Relaxed crystal structures

WFeB (Pnma), no spin, relaxed in r2SCAN:
{"group": "Pnma", "cell": {"a": 5.666, "b": 3.258, "c": 6.613}, "sites": [["W", "4c", 0.0257, 0.25, 0.1791], ["Fe", "4c", 0.1445, 0.25, 0.5587], ["B", "4c", 0.2729, 0.25, 0.8726]]}

ReFeB (Pnma), no spin, relaxed in r2SCAN:
{"group": "Pnma", "cell": {"a": 5.659, "b": 3.206, "c": 6.497}, "sites": [["Re", "4c", 0.0281, 0.25, 0.1732], ["Fe", "4c", 0.1456, 0.25, 0.5547], ["B", "4c", 0.2741, 0.25, 0.8735]]}

ReBeB (Pnma), relaxed in r2SCAN:
{"group": "Pnma", "cell": {"a": 5.547, "b": 3.014, "c": 6.521}, "sites": [["Re", "4c", 0.0575, 0.25, 0.1828], ["Be", "4c", 0.1322, 0.25, 0.5591], ["B", "4c", 0.247, 0.25, 0.8786]]}
